Relaxed point defects in CaInPd (P-62m)

Each is one defect in a periodic cell, named by the atoms that it adds and removes. Nearby atoms may have rearranged, and its site needn't be the most stable one. Unless it was free, the lattice is the bulk crystal's, which may come from another functional.

One Ca vacancy (Ca17In18Pd18), relaxed in r2SCAN:
53
Lattice="3.7668 -6.5243 8.2468 -7.5336 0 8.2468 -3.7668 -6.5243 -8.2468" pbc="T T T"
Pd -3.719 -6.524 -6.291
Ca -2.244 -9.137 -2.064
Ca -6.818 -6.524 -2.116
Pd -3.775 -6.524 -2.059
Ca -2.244 -3.911 -2.064
In -0.996 -11.335 0.019
Pd -3.818 -10.835 0
Pd -0.002 -8.672 0.013
In -1.871 -6.524 0.036
Pd -0.002 -4.376 0.013
Pd -3.818 -2.213 0
In -0.996 -1.714 0.019
In -4.773 -8.114 0.091
In -4.773 -4.934 0.091
In -9.134 -6.524 0.167
Ca -6.036 -10.41 2.057
Ca -2.238 -9.178 2.089
Pd -3.736 -6.524 2.135
Ca 0.728 -6.524 2.076
Ca -2.238 -3.871 2.089
Ca -6.036 -2.639 2.057
In -9.278 -6.524 3.955
In -0.934 -11.429 4.061
Pd -3.79 -10.88 4.089
Pd 0.034 -8.721 4.132
In -4.823 -8.177 4.055
In -1.781 -6.524 4.135
In -4.823 -4.872 4.055
Pd 0.034 -4.327 4.132
Pd -3.79 -2.168 4.089
In -0.934 -1.62 4.061
Pd -7.562 -8.75 4.153
Pd -7.562 -4.299 4.153
Ca -2.231 -9.219 6.135
Pd -3.796 -6.524 6.063
Ca -2.231 -3.83 6.135
Ca -5.98 -10.389 6.226
Ca -6.883 -6.524 6.181
Ca 0.698 -6.524 6.231
Ca -5.98 -2.659 6.226
Pd -3.726 -10.809 8.209
In -4.711 -8.145 8.198
In -1.905 -6.524 8.182
In -4.711 -4.904 8.198
Pd -3.726 -2.239 8.209
Ca -5.964 -10.339 10.292
Pd -3.775 -6.524 10.324
Ca 0.636 -6.524 10.278
Ca -5.964 -2.709 10.292
In -1.896 -6.524 12.422
In -4.703 -8.155 12.454
In -4.703 -4.893 12.454
Pd -3.724 -6.524 14.587
